Relaxed structures from a DFT study of interstitial F in amorphous Ga2O3

They can include metastable forms and reference structures, such as a clean host or a free molecule. Learned potentials proposed many of the starting structures, and made any amorphous part.

A periodic cell (FGa72O108, charge -1), relaxed in r2SCAN:
181
Lattice="12.8758 0 0 0 12.8758 0 0 0 12.8758" pbc="T T T"
O 0.057 3.056 0.048
O 1.727 0.757 0.151
O 2.978 3.454 0.173
Ga 1.092 7.631 0.155
O 2.545 8.885 0.249
Ga 10.995 9.501 0.157
O 7.86 6.226 0.313
O 1.192 11.031 0.35
Ga 11.32 2.217 0.719
O 12.537 8.663 0.843
Ga 1.545 2.425 0.876
Ga 4.751 3.124 0.943
O 2.576 6.471 0.89
Ga 3.853 7.805 0.852
O 12.026 0.464 1.034
O 8.3 12.075 0.958
O 4.67 1.233 1.141
Ga 6.955 10.782 1.143
O 10.767 4.328 1.206
Ga 6.691 7.405 1.21
O 6.359 4.069 1.282
O 7.572 9.04 1.401
O 9.519 2.057 1.451
Ga 12.212 5.422 1.53
O 10.402 9.443 1.94
Ga 1.31 10.559 2.117
Ga 8.841 0.494 2.17
Ga 2.638 5.19 2.226
O 4.827 8.615 2.191
O 5.588 11.438 2.172
O 3.864 3.772 2.532
O 0.803 4.82 2.511
Ga 5.503 0.373 2.585
O 11.391 6.726 2.563
Ga 11.927 8.494 2.642
O 1.575 2.31 2.74
O 11.733 2.347 2.651
O 2.85 11.206 2.721
O 7.177 1.146 2.807
O 6.268 6.447 2.759
Ga 8.835 9.241 2.847
Ga 11.982 0.25 2.888
Ga 6.984 4.734 2.858
Ga 9.994 3.221 3.002
O 0.973 8.853 2.993
O 8.809 4.737 3.054
Ga 4.318 10.301 3.145
O 12.844 11.415 3.166
O 10.177 12.773 3.321
O 3.31 6.352 3.511
Ga 0.123 3.345 3.558
O 8.842 7.538 3.628
O 8.033 10.685 3.579
Ga 10.07 6.014 3.694
Ga 3.183 2.473 3.788
Ga 4.926 7.36 3.813
O 4.43 1.017 3.944
O 11.174 4.404 4.06
O 6.431 3.657 4.279
O 9.241 2.154 4.424
O 11.421 9.111 4.398
Ga 7.394 2.017 4.543
Ga 1.965 8.417 4.5
O 3.756 8.853 4.471
O 12.256 0.886 4.663
O 6.235 8.425 4.711
Ga 12.596 10.487 4.793
O 4.718 11.216 4.843
Ga 10.364 0.689 5.104
Ga 7.715 7.443 5.136
O 2.286 1.394 5.165
O 3.082 3.833 5.19
Ga 7.798 11.441 5.198
O 6.931 0.289 5.258
O 0.383 3.793 5.332
Ga 3.169 5.666 5.326
Ga 3.64 12.774 5.333
O 10.709 6.47 5.418
O 5.036 6.118 5.466
O 1.696 6.895 5.468
O 1.132 9.606 5.661
O 7.801 5.688 5.849
Ga 10.569 8.256 5.823
Ga 5.227 9.672 5.766
Ga 11.819 4.932 5.858
Ga 0.603 0.198 5.957
Ga 6.242 4.549 5.974
O 9.344 12.1 5.976
O 8.771 8.576 6.147
O 12.077 11.663 6.092
O 2.138 11.96 6.092
Ga 1.733 2.859 6.214
O 6.832 10.481 6.495
O 6.902 2.669 6.565
Ga 6.312 0.83 6.898
O 10.373 1.375 6.896
O 4.547 0.415 7.037
O 0.571 1.57 7.174
O 12.756 5.986 7.207
O 4.575 8.662 7.171
Ga 1.917 10.378 7.221
O 3.107 6.106 7.335
O 11.294 9.116 7.255
O 11.004 4.17 7.426
Ga 1.383 7.031 7.357
Ga 5.048 6.847 7.499
Ga 7.558 9.164 7.644
Ga 9.347 0.016 7.671
O 5.4 4.959 7.663
Ga 8.28 6.025 7.694
O 6.94 7.367 7.689
Ga 11.707 10.871 7.816
O 2.265 3.31 7.925
O 7.681 0.644 8.109
Ga 11.042 2.491 8.181
O 1.457 8.664 8.221
O 3.501 10.764 8.244
O 0.599 11.314 8.169
Ga 7.827 2.651 8.338
O 9.888 6.644 8.268
O 7.804 4.513 8.591
Ga 11.511 5.645 8.573
Ga 3.906 12.541 8.633
Ga 2.88 4.846 8.677
O 10.582 12.07 8.721
Ga 1.277 2.007 8.907
Ga 10.554 8.452 8.886
O 8.923 9.248 8.886
Ga 4.583 9.3 9.003
O 2.287 0.401 9.234
O 9.434 2.328 9.248
O 6.421 9.866 9.172
O 6.207 2.587 9.349
F 1.584 5.976 9.315
O 12.335 2.214 9.433
Ga 5.921 4.432 9.385
O 4.739 7.401 9.423
O 11.904 7.353 9.502
O 11.69 9.945 9.653
Ga 0.456 8.96 9.825
Ga 1.053 12.005 9.785
O 5.28 12.584 9.887
O 4.03 4.377 9.988
O 12.118 4.868 10.219
Ga 7.892 9.708 10.389
O 1.592 2.995 10.531
O 1.541 10.403 10.537
Ga 10.784 11.741 10.648
Ga 5.777 1.565 10.837
O 6.42 5.484 10.837
O 4.222 9.687 10.827
O 8.927 11.131 10.771
O 12.632 12.69 10.841
Ga 5.783 7.215 10.913
Ga 12.625 3.234 11.012
Ga 9.174 2.026 11.094
O 7.436 8.057 11.086
Ga 5.213 11.206 11.121
O 3.941 1.438 11.224
Ga 3.305 3.204 11.231
Ga 12.147 6.479 11.183
O 0.676 7.819 11.247
O 7.434 1.055 11.437
O 9.925 0.4 11.565
O 10.262 6.083 11.667
O 10.81 2.877 11.781
O 8.427 3.661 11.872
O 9.889 8.715 11.862
O 5.484 3.21 12.013
Ga 8.868 7.258 12.013
Ga 2.603 10.325 12.015
Ga 8.291 12.364 11.966
O 6.718 10.971 12.134
O 11.368 11.108 12.347
Ga 6.869 4.487 12.38
Ga 9.974 4.458 12.421
O 3.879 11.643 12.389
Ga 12.864 12.29 12.659
Ga 3.478 0.482 12.762
O 5.326 7.319 12.752
O 0.014 6.051 12.863

A periodic cell (FGa72O108, charge -1), relaxed in HSE06:
181
Lattice="12.8758 0 0 0 12.8758 0 0 0 12.8758" pbc="T T T"
O 0.059 3.051 0.041
Ga 1.089 7.633 0.143
O 1.733 0.763 0.161
O 2.982 3.448 0.161
O 2.546 8.877 0.22
Ga 11.005 9.493 0.17
O 7.854 6.236 0.308
O 1.185 11.035 0.359
Ga 11.329 2.225 0.732
Ga 3.85 7.812 0.845
Ga 1.548 2.429 0.874
Ga 4.749 3.127 0.937
O 2.575 6.481 0.899
O 12.55 8.665 0.857
O 12.028 0.467 1.041
O 8.291 12.09 0.959
O 4.67 1.238 1.144
Ga 6.951 10.794 1.15
O 10.78 4.324 1.198
Ga 6.69 7.412 1.206
O 6.348 4.085 1.28
O 7.561 9.051 1.409
O 9.529 2.065 1.465
Ga 12.212 5.427 1.527
O 10.407 9.433 1.948
Ga 1.301 10.563 2.125
Ga 8.835 0.506 2.166
Ga 2.638 5.2 2.233
O 4.815 8.616 2.19
O 5.592 11.444 2.188
O 3.851 3.772 2.519
O 0.802 4.828 2.505
Ga 5.5 0.38 2.588
O 11.395 6.725 2.565
O 1.577 2.329 2.736
O 11.738 2.349 2.661
Ga 11.932 8.489 2.65
O 2.849 11.191 2.712
O 7.174 1.15 2.812
O 6.274 6.453 2.754
Ga 8.834 9.24 2.843
Ga 11.969 0.242 2.892
Ga 6.989 4.741 2.852
Ga 9.999 3.223 3.01
O 8.814 4.74 3.048
O 0.971 8.863 3.01
Ga 4.316 10.303 3.15
O 12.839 11.414 3.175
O 10.165 12.789 3.318
O 3.321 6.348 3.517
Ga 0.128 3.357 3.551
O 8.847 7.54 3.631
O 8.045 10.679 3.588
Ga 10.073 6.014 3.691
Ga 3.18 2.479 3.786
Ga 4.928 7.363 3.807
O 4.421 1.017 3.941
O 11.173 4.407 4.058
O 6.448 3.669 4.281
O 9.239 2.161 4.431
O 11.433 9.104 4.404
Ga 7.394 2.023 4.542
Ga 1.974 8.426 4.506
O 3.762 8.852 4.469
O 12.242 0.863 4.668
O 6.234 8.417 4.713
Ga 12.6 10.481 4.799
O 4.702 11.212 4.851
Ga 10.357 0.7 5.104
Ga 7.717 7.442 5.133
O 2.293 1.402 5.162
O 3.068 3.844 5.182
Ga 7.802 11.45 5.194
O 6.932 0.297 5.259
O 0.375 3.786 5.326
Ga 3.179 5.671 5.33
Ga 3.634 12.781 5.338
O 10.717 6.468 5.412
O 5.039 6.115 5.471
O 1.715 6.906 5.473
O 1.146 9.616 5.663
Ga 10.571 8.25 5.819
Ga 5.234 9.67 5.762
Ga 11.821 4.93 5.859
O 7.8 5.694 5.851
Ga 0.589 0.193 5.964
Ga 6.247 4.559 5.976
O 9.341 12.12 5.971
O 8.777 8.565 6.144
O 12.084 11.647 6.103
O 2.129 11.972 6.093
Ga 1.73 2.859 6.207
O 6.845 10.472 6.479
O 6.894 2.675 6.565
Ga 6.31 0.84 6.893
O 10.385 1.371 6.907
O 4.55 0.411 7.038
O 0.58 1.568 7.168
O 12.762 5.986 7.204
O 4.592 8.666 7.174
O 11.29 9.112 7.25
Ga 1.912 10.389 7.224
O 3.109 6.107 7.342
O 11.019 4.169 7.427
Ga 1.389 7.03 7.355
Ga 5.056 6.854 7.506
Ga 7.565 9.158 7.63
Ga 9.35 0.02 7.669
O 5.406 4.969 7.666
Ga 8.281 6.026 7.692
O 6.947 7.367 7.683
Ga 11.704 10.861 7.823
O 2.26 3.309 7.917
O 7.686 0.655 8.093
Ga 11.033 2.497 8.189
O 1.445 8.661 8.218
O 3.499 10.764 8.235
O 0.593 11.309 8.177
Ga 7.82 2.656 8.338
O 9.892 6.634 8.257
O 7.798 4.516 8.583
Ga 11.52 5.644 8.571
Ga 3.901 12.539 8.631
Ga 2.882 4.839 8.671
O 10.556 12.04 8.723
Ga 1.277 2.004 8.897
Ga 10.56 8.44 8.872
O 8.929 9.232 8.875
Ga 4.598 9.309 9.002
O 2.28 0.395 9.233
O 9.426 2.337 9.249
O 6.436 9.865 9.155
F 1.595 5.961 9.322
O 12.336 2.213 9.426
O 6.209 2.592 9.351
Ga 5.918 4.433 9.384
O 4.762 7.413 9.428
O 11.894 7.339 9.503
O 11.692 9.931 9.645
Ga 0.457 8.959 9.824
Ga 1.046 12.002 9.789
O 5.265 12.587 9.888
O 4.027 4.361 9.981
O 12.115 4.862 10.221
Ga 7.895 9.692 10.362
O 1.587 2.984 10.523
O 1.536 10.405 10.54
Ga 10.771 11.728 10.654
Ga 5.779 1.578 10.841
O 6.411 5.476 10.844
O 4.225 9.711 10.813
O 8.924 11.093 10.806
O 12.624 12.671 10.847
Ga 5.797 7.211 10.918
Ga 12.624 3.228 11.006
Ga 9.172 2.016 11.091
O 7.45 8.055 11.086
Ga 5.201 11.224 11.132
O 3.949 1.442 11.231
Ga 3.293 3.196 11.222
Ga 12.134 6.473 11.182
O 0.655 7.818 11.243
O 7.433 1.049 11.425
O 9.904 0.382 11.543
O 10.254 6.059 11.66
O 10.811 2.858 11.785
O 8.431 3.649 11.885
O 9.927 8.676 11.884
O 5.498 3.202 12.019
Ga 8.877 7.247 12.013
Ga 2.594 10.334 12.018
Ga 8.273 12.355 11.963
O 6.697 11.006 12.152
Ga 9.982 4.439 12.417
Ga 6.875 4.478 12.382
O 11.361 11.1 12.352
O 3.861 11.652 12.387
O 5.328 7.338 12.749
Ga 12.847 12.282 12.664
Ga 3.478 0.491 12.767
O 0.004 6.063 12.863
